Relaxed structures: amorphous Al81Ta7Hf6La6 oxide

A learned potential made each cell by melting and quenching, and DFT then relaxed it at 0 K.

A cell of the glass, with its volume free (Al31Hf2La2O61Ta3), relaxed in r2SCAN+rVV10:
99
Lattice="10.3752 0 0 0 10.3752 0 0 0 10.3752" pbc="T T T"
Al 1.645 8.449 0.141
O 2.873 3.974 0.226
O 10.261 8.581 0.212
O 2.896 9.673 0.374
O 10.044 0.74 0.503
O 0.31 2.992 0.529
O 8.039 3.934 0.667
O 5.416 4.641 0.669
Al 9.771 4.416 0.755
Al 3.78 5.342 0.799
Al 3.581 2.513 0.969
O 6.78 6.662 0.992
Al 10.237 6.968 1.096
Al 9.642 9.668 1.442
O 7.867 9.962 1.511
O 4.941 1.417 1.601
O 5.253 9.161 1.559
Al 6.824 4.769 1.702
O 1.503 7.487 1.655
Hf 7.315 1.649 1.757
O 2.334 1.442 1.855
Al 0.393 1.698 1.897
Ta 6.891 8.334 1.963
Ta 3.748 10.239 2.119
O 10.054 5.458 2.168
O 8.995 7.781 2.221
O 3.495 6.071 2.352
O 8.998 2.215 2.59
O 3.815 3.371 2.725
O 6.47 3.327 2.804
O 0.186 10.306 2.82
O 7.536 5.466 3.171
Al 9.032 6.32 3.297
Al 2.287 7.343 3.265
O 3.34 8.851 3.311
O 6.467 0.884 3.473
Al 5.204 2.193 3.529
O 0.807 2.548 3.54
Al 2.528 2.385 3.711
Al 3.658 4.965 3.748
O 6.793 8.217 3.744
O 3.758 1.032 3.906
Al 9.568 2.382 4.274
O 1.11 8.328 4.422
O 5.15 5.56 4.551
O 2.419 6.043 4.567
Al 0.178 10.004 4.633
Hf 6.93 4.455 4.809
O 9.201 0.826 4.943
O 2.971 3.678 4.898
O 9.393 6.34 4.921
O 5.622 2.936 5.183
La 7.143 10.075 5.275
O 8.641 3.439 5.415
O 1.382 0.551 5.613
Al 0.122 7.428 5.606
La 3.387 9.553 5.872
Al 5.358 6.568 6.014
O 9.636 8.972 5.99
O 0.753 3.74 6.234
O 5.627 8.305 6.226
Ta 2.263 4.866 6.329
O 6.928 5.787 6.363
O 5.089 0.649 6.497
Al 4.995 2.409 6.781
O 1.147 6.601 6.75
O 3.891 6.144 6.909
Al 9.548 3.726 6.992
Al 1.167 0.93 7.335
O 3.577 3.353 7.333
O 9.37 5.286 7.643
Al 9.177 9.275 7.728
O 7.47 9.905 7.784
O 2.559 0.09 7.85
Al 7.891 6.268 7.894
O 6.33 2.488 7.972
Al 5.716 8.756 8.033
O 10.111 0.31 8.19
O 9.209 7.584 8.169
O 3.941 8.501 8.171
O 1.987 5.001 8.33
O 1.2 2.317 8.447
Al 0.323 6.318 8.429
Al 3.218 6.885 8.416
O 9.003 2.826 8.473
Al 6.634 0.873 8.671
O 6.537 7.343 8.654
Al 2.638 3.293 8.902
O 7.027 5.003 8.915
O 1.683 7.446 9.111
Al 3.647 0.041 9.197
O 5.402 10.152 9.186
Al 7.451 3.333 9.264
Al 10.188 1.816 9.469
O 3.569 1.805 9.679
Al 5.956 6.087 9.824
O 4.18 6.407 9.828
O 7.272 1.685 10.103
O 10.134 5.825 10.111

A cell of the glass, with its volume free (Al31Hf3La3O62Ta2), relaxed in r2SCAN+rVV10:
101
Lattice="10.3897 0 0 0 10.3897 0 0 0 10.3897" pbc="T T T"
Hf 2.081 1.32 0.087
Al 4.09 6.721 0.053
O 1 8.201 0.25
O 5.79 10.157 0.59
Al 8.746 1.303 0.699
O 8.251 3.001 0.831
O 5.716 6.798 0.813
O 0.094 1.179 1
O 7.95 8.16 1.192
O 5.06 4.113 1.274
Al 8.736 4.674 1.33
O 9.708 6.319 1.314
O 2.743 9.84 1.326
O 3.032 6.772 1.463
Al 2.047 8.216 1.663
Al 4.413 10.216 1.712
O 2.126 2.431 1.904
O 7.841 0.561 2.033
Al 5.759 5.518 2.014
Al 6.915 9.391 1.975
La 1.53 4.961 2.366
O 7.374 4.976 2.555
Ta 9.462 7.821 2.628
O 4.588 1.239 2.687
O 9.753 4.1 2.718
O 5.27 8.973 2.701
La 6.461 2.521 2.8
O 0.97 7.574 2.892
Hf 0.631 1.335 3.016
O 10.104 9.802 2.988
Al 3.236 2.19 3.366
O 4.999 6.136 3.478
O 7.833 8.782 3.563
O 2.347 0.579 3.84
O 4.365 3.441 3.879
O 9.018 6.563 3.922
Al 8.637 4.813 3.971
Al 4.926 7.847 4.002
Al 8.721 10.323 4.072
O 9.427 1.629 4.237
O 1.688 2.959 4.216
O 7.046 0.637 4.452
O 2.551 5.552 4.526
Al 4.207 4.994 4.59
O 3.291 8.261 4.694
O 7.486 3.707 4.947
Al 2.926 9.999 5.169
O 6.027 7.74 5.315
O 9.778 4.422 5.383
Al 2.309 6.967 5.535
Al 7.733 8.192 5.512
O 9.231 9.259 5.527
Al 9.11 2.694 5.673
O 4.582 10.302 5.74
O 0.613 7.237 5.821
Al 1.633 3.101 5.969
Ta 6.369 0.57 6.164
O 4.878 4.926 6.212
O 5.53 2.359 6.292
Al 9.938 5.932 6.285
O 1.651 9.803 6.336
Al 6.333 3.924 6.37
O 8.336 6.757 6.416
O 2.703 1.737 6.576
O 0.216 2.239 6.58
O 8.013 1.669 6.745
Al 0.156 8.905 6.739
O 7.075 9.38 6.874
O 3.215 6.681 7.02
O 1.805 4.362 7.218
Al 4.225 1.888 7.426
Al 1.314 0.903 7.539
La 4.916 8.273 7.472
Al 3.503 5.001 7.694
O 7.254 4.465 7.765
O 10.139 0.007 7.879
O 9.856 5.396 7.983
Al 7.837 6.164 8.01
O 5.273 0.584 8.138
Al 8.94 1.218 8.192
O 4.106 3.376 8.241
O 0.792 7.93 8.202
Al 0.464 3.843 8.594
O 6.322 6.944 8.661
O 9.244 2.897 8.801
O 1.343 2.285 8.928
O 2.242 10.385 8.892
O 8.631 7.389 9.147
Al 1.98 8.715 9.226
Al 7.716 3.643 9.403
O 3.883 5.278 9.498
O 3.592 8.083 9.477
O 7.913 0.739 9.588
O 6.219 2.75 9.639
Al 6.038 0.974 9.692
Hf 10.377 6.658 9.655
Al 4.602 3.557 9.992
O 0.74 4.796 10.123
O 7.856 5.26 10.218
Al 7.233 7.082 10.261
O 3.982 1.838 10.355

A cell of the glass, with its volume free (Al31Hf2La2O61Ta3), relaxed in r2SCAN+rVV10:
99
Lattice="10.4247 0 0 0 10.4247 0 0 0 10.4247" pbc="T T T"
O 2.91 3.681 0.042
O 0.481 7.857 0.104
Al 2.45 0.38 0.38
O 6.049 5.364 0.441
Al 9.308 7.066 0.434
O 5.322 9.003 0.515
Al 4.363 4.67 0.578
O 9.203 1.345 0.762
O 1.36 1.772 0.775
Al 1.253 3.551 0.901
O 3.623 6.352 0.859
Al 7.459 4.509 1.024
O 1.13 5.323 1.093
O 8.662 5.72 1.401
Al 4.86 2.065 1.516
O 3.841 0.585 1.691
Al 7.855 0.725 1.691
Al 0.665 8.598 1.719
O 7.305 9.508 1.944
Al 5.513 9.888 2.045
Al 0.036 1.351 2.125
O 4.464 3.663 2.142
Al 2.286 6.194 2.065
O 9.5 8.025 2.124
O 6.223 1.229 2.228
O 0.999 10.238 2.234
O 0.429 3.08 2.527
O 1.942 7.799 2.596
O 7.502 3.992 2.734
O 8.954 0.923 3.147
Al 8.129 8.503 3.076
Al 8.328 5.618 3.257
O 7.222 7.027 3.303
O 2.383 5.033 3.389
O 4.996 8.822 3.37
Al 0.805 4.296 3.709
Al 4.065 4.216 3.82
La 2.724 9.597 3.914
O 4.882 5.708 3.993
O 9.939 5.48 4.07
Al 5.559 7.254 4.081
Al 7.119 3.537 4.418
O 3.062 2.963 4.592
O 8.048 9.255 4.647
Al 8.288 0.639 4.79
O 5.513 3.072 4.881
O 7.622 5.092 5.029
O 1.611 0.787 5.312
O 8.138 2.415 5.305
O 0.588 3.601 5.351
O 0.89 8.798 5.391
O 3.398 7.81 5.474
O 6.483 0.423 5.669
O 6.207 7.537 5.764
Al 9.964 5.3 5.932
Ta 2.034 2.492 6.03
Al 6.911 9.159 6.047
O 9.431 0.504 6.106
Al 5.591 1.86 6.185
Al 7.272 6.218 6.303
O 1.095 5.999 6.53
Ta 1.931 7.716 6.543
Al 0.579 10.235 6.543
O 8.94 6.717 6.568
O 3.893 1.482 6.781
Al 9.282 2.233 6.754
O 9.37 4.069 7.172
O 2.241 9.682 7.421
O 0.599 1.688 7.464
O 2.542 3.577 7.566
O 7.628 8.828 7.631
O 5.948 2.506 7.833
Al 3.692 0.079 7.907
O 0.09 8.664 7.855
O 7.082 5.507 7.953
O 5.281 9.82 8.039
Al 9.03 7.721 8.1
O 8.56 1.812 8.362
O 2.415 7.414 8.466
Hf 4.062 2.869 8.724
Al 8.644 4.684 8.651
O 4.406 4.877 9.017
La 1.594 5.327 8.998
Al 5.842 5.822 9.136
O 5.317 7.462 9.14
O 9.502 6.157 9.152
Al 1.356 8.766 9.212
O 3.351 1.063 9.346
Al 7.006 2.159 9.267
Ta 6.543 9.173 9.351
Hf 10.313 1.631 9.467
O 0.9 10.384 9.73
O 0.204 3.57 9.798
O 7.835 3.697 9.911
O 8.139 8.083 9.854
O 7.001 0.479 10.014
O 5.446 2.638 10.357
Al 4.065 7.853 10.385
O 2.789 9.047 10.403

A cell of the glass, with its volume free (Al31Hf2La2O61Ta3), relaxed in r2SCAN+rVV10:
99
Lattice="10.4449 0 0 0 10.4449 0 0 0 10.4449" pbc="T T T"
O 8.165 2.071 0.045
O 2.69 7.185 0.006
O 7.611 8.612 0.153
O 2.845 3.552 0.461
Al 4.331 7.296 0.526
O 9.617 4.263 0.66
O 7.177 5.88 0.681
Al 1.113 4.3 0.766
O 0.474 8.71 0.843
Al 0.746 0.01 1.044
Al 5.945 4.732 1.129
Al 9.626 2.44 1.175
Al 6.011 1.727 1.342
O 7.005 0.244 1.53
O 4.515 5.721 1.486
Al 8.783 5.76 1.468
O 4.505 8.65 1.58
O 2.284 0.468 1.655
O 0.903 2.79 1.703
Al 2.681 2.283 1.8
O 4.373 1.479 1.863
O 1.398 5.662 1.992
O 6.407 3.316 2.058
O 9.912 0.06 2.221
Al 3.856 10.204 2.312
Al 3.153 5.229 2.52
O 9.013 7.183 2.55
Al 9.626 8.804 2.764
O 9.045 2.361 2.88
O 8.07 5.049 3.032
O 3.004 3.581 3.097
Al 6.927 9.988 3.168
O 6.689 8.141 3.317
O 3.062 6.583 3.647
Al 1.283 6.737 3.575
O 0.652 8.388 3.628
O 3.047 9.225 3.568
O 5.216 10.116 3.608
Al 9.407 0.875 3.847
Al 7.479 6.595 3.775
Hf 4.708 7.953 3.821
O 6.924 1.291 3.864
Hf 7.529 3.28 3.915
O 8.529 9.7 3.986
O 5.747 5.977 4.19
Al 1.655 9.655 4.433
O 0.6 0.6 4.633
Al 5.266 1.292 4.67
O 3.517 1.453 4.729
Al 2.879 3.043 4.816
O 5.684 3.171 4.845
O 0.633 6.124 5.072
Al 5.23 4.79 5.424
O 9.024 1.707 5.519
O 8.088 6.717 5.478
O 3.53 4.49 5.603
O 5.013 8.384 5.74
O 1.383 3.051 5.765
O 7.944 4.124 5.894
Al 9.78 6.808 6.003
O 2.046 9.033 6.04
Al 0.349 1.703 6.093
O 5.709 0.587 6.264
O 9.778 8.518 6.392
La 7.408 8.992 6.521
Al 8.307 2.697 6.847
Al 3.611 8.636 6.777
O 5.838 5.422 6.986
La 1.823 5.082 7.055
Al 7.67 5.555 7.086
Al 0.704 9.235 7.151
O 0.685 0.511 7.424
O 9.751 5.732 7.435
O 3.382 7.034 7.356
O 9.838 2.637 7.779
O 6.978 2.139 7.873
Ta 5.098 0.793 8.036
O 3.796 9.912 7.964
Al 4.673 6.159 8.131
O 7.551 7.124 8.051
O 3.923 2.207 8.407
O 0.939 8.209 8.54
O 3.595 4.896 8.617
O 6.356 9.737 8.555
Al 10.105 1.167 8.713
O 7.972 4.475 8.705
O 8.867 10.378 8.743
Al 9.571 5.121 9.175
Al 7.121 3.041 9.374
Al 3.953 3.524 9.535
O 0.929 5.201 9.584
O 5.375 6.988 9.571
Al 7.217 7.113 9.78
O 5.843 1.205 10.002
Ta 7.445 10.352 10.014
O 5.641 3.786 10.09
Ta 0.894 7.31 10.108
O 9.4 6.602 10.254
O 0.186 1.221 10.351

A cell of the glass, with its volume free (Al31Hf2La2O61Ta3), relaxed in r2SCAN+rVV10:
99
Lattice="10.4016 0 0 0 10.4016 0 0 0 10.4016" pbc="T T T"
O 0.011 1.258 0.024
Al 5.528 4.576 0.03
O 0.487 4.013 0.29
O 2.468 2.525 0.609
O 1.621 9.154 0.657
Al 10.061 5.499 0.843
O 5.519 6.24 0.84
Al 3.881 6.864 0.817
Al 0.036 9.999 0.798
O 7.711 7.196 1.07
O 6.977 9.816 1.096
Al 4.021 2.201 1.369
Ta 0.655 2.41 1.646
Al 7.785 3.053 1.575
O 6.251 4.066 1.562
O 8.601 4.807 1.62
O 4.277 0.494 1.748
O 3.813 8.273 1.949
O 3.092 5.828 2.008
O 1.144 0.627 2.099
O 9.543 9.072 2.09
Al 2.726 9.798 2.106
Al 7.805 8.608 2.198
O 9.318 2.446 2.261
Ta 6.804 5.783 2.286
O 0.179 6.379 2.264
O 6.794 1.855 2.505
Al 5.931 0.286 2.569
O 3.84 3.171 2.848
O 1.126 3.796 2.881
Al 0.142 7.922 3.055
Al 2.701 4.575 3.258
Al 3.567 7.148 3.361
O 1.717 8.669 3.354
O 5.353 6.359 3.461
O 7.74 7.09 3.462
O 6.634 9.275 3.469
O 7.401 4.251 3.81
O 2.791 0.534 3.901
La 9.651 4.938 4.022
Al 6.557 2.661 4.183
O 5.38 1.122 4.286
Al 6.137 7.766 4.319
O 2.589 6.061 4.374
Al 1.565 9.928 4.574
Hf 3.634 2.138 4.709
O 9.901 7.667 4.669
O 4.368 8.198 4.662
O 0.036 0.315 4.801
O 2.524 3.768 5.019
O 7.688 1.649 5.234
O 5.363 3.323 5.488
O 10.078 2.963 5.622
O 6.999 7.681 5.916
Al 8.748 8.089 5.886
Ta 9.32 1.215 5.976
Al 2.429 5.288 5.994
O 2.226 9.412 6.129
Al 3.561 8.266 6.199
O 0.719 5.4 6.532
La 5.865 0.464 6.569
O 3.548 1.324 6.595
O 8.669 9.773 6.66
O 2.981 6.793 6.867
Al 5.146 4.142 7.048
Al 0.02 3.89 7.064
O 4.931 8.776 7.188
Al 2.322 0.307 7.364
O 3.382 4.351 7.446
O 9.37 7.501 7.401
O 5.371 5.891 7.546
Al 6.103 7.49 7.47
O 0.459 0.368 7.598
O 8.848 2.01 7.836
O 9.097 4.624 7.877
O 6.244 3.027 8.02
Al 9.918 9.132 8.059
O 0.999 2.866 8.173
Al 0.235 6.503 8.221
Al 3.514 6.07 8.405
O 0.978 8.208 8.523
Al 7.899 3.666 8.658
Al 10.281 1.597 8.765
O 6.473 0.328 8.897
O 7.028 7.936 8.935
O 2.912 10.271 8.88
O 1.663 5.677 8.958
Al 6.264 1.919 9.503
Hf 2.204 3.855 9.491
O 7.039 5.05 9.508
Al 2.329 8.781 9.499
O 3.535 7.485 9.594
O 9.181 9.564 9.66
O 3.923 4.966 9.829
O 9.609 6.39 9.791
Al 7.848 6.601 9.807
Al 7.367 9.523 9.809
O 7.752 2.623 10.182
O 4.992 2.69 10.366

A cell of the glass, with its volume free (Al31Hf3La3O62Ta2), relaxed in r2SCAN+rVV10:
101
Lattice="10.488 0 0 0 10.488 0 0 0 10.488" pbc="T T T"
O 6.824 3.504 0.073
Al 1.501 10.451 0.142
O 9.627 2.958 0.277
O 1.873 1.885 0.421
Al 6.015 0.605 1.011
O 7.846 0.55 1.005
O 5.627 5.531 0.996
O 8.626 5.538 0.963
O 4.064 7.88 1.029
O 4.09 3.721 1.226
Al 5.747 7.296 1.172
Al 5.891 3.709 1.603
Al 2.765 2.694 1.738
O 2.256 10.081 1.705
Al 10.397 2.874 1.922
O 9.458 8.839 2.092
O 5.937 2.02 2.178
Al 3.643 9.162 2.18
O 1.432 3.67 2.325
Al 8.861 10.469 2.34
O 10.162 1.174 2.388
O 5.111 10.229 2.409
Al 8.535 5.095 2.603
O 6.242 8.03 2.712
O 0.479 6.482 2.775
O 6.987 4.297 3.028
O 3.12 1.666 3.141
O 9.655 3.917 3.194
Al 9.863 7.692 3.37
Al 4.831 1.553 3.451
O 8.456 6.552 3.624
O 3.17 8.457 3.665
O 7.855 0.09 3.798
Al 6.243 9.656 3.847
La 1.36 0.101 3.986
Hf 0.903 4.956 3.967
Al 6.852 7.056 4.039
O 4.849 3.217 4.285
O 2.905 5.213 4.436
O 5.615 5.965 4.55
O 10.436 8.645 4.718
O 5.374 0.488 4.758
Ta 6.465 4.007 4.923
Hf 3.733 7.099 5.009
O 6.964 8.464 5.051
O 1.434 3.169 5.214
Al 8.35 0.919 5.352
O 7.403 2.458 5.413
O 10.035 1.342 5.497
O 10.382 5.7 5.621
Ta 3.29 3.636 5.732
O 4.49 8.889 5.85
Al 4.245 0.199 6.128
O 2.189 7.331 6.137
O 2.44 10.415 6.077
O 3.784 1.97 6.385
Al 0.275 2.613 6.449
O 7.38 5.162 6.375
O 5.206 4.085 6.522
Hf 0.376 7.759 6.542
Al 7.711 8.557 6.623
O 8.256 10.223 6.708
O 4.585 6.643 6.93
O 8.866 7.288 6.898
Al 9.088 5.448 6.988
O 2.591 4.624 7.117
O 9.753 3.742 7.349
Al 5.834 5.547 7.301
Al 4.787 8.302 7.44
Al 1.697 0.205 7.617
O 0.301 9.616 7.566
O 5.072 0.105 7.727
O 1.197 1.903 7.821
O 6.492 8.175 7.841
O 0.608 6.589 8.311
Al 9.302 10.386 8.299
La 5.912 2.447 8.484
Al 1.886 5.403 8.5
O 8.366 1.42 8.754
O 8.649 5.254 8.927
O 3.905 8.562 8.911
O 5.806 5.152 8.987
O 3.714 3.381 9.141
O 2.623 0.269 9.152
Al 9.796 3.891 9.186
O 8.624 9.015 9.179
Al 2.135 2.587 9.28
Al 4.414 10.294 9.338
O 1.063 4.087 9.365
Al 6.985 8.632 9.462
O 3.062 5.98 9.738
O 10.335 0.295 9.991
Al 2.979 7.698 10.117
O 4.967 1.268 10.226
Al 4.331 4.737 10.176
Al 7.254 5.3 10.218
O 1.465 8.52 10.333
Al 8.972 1.365 10.392
O 7.047 7.209 10.428
La 9.887 7.413 10.41
O 5.858 9.57 10.371
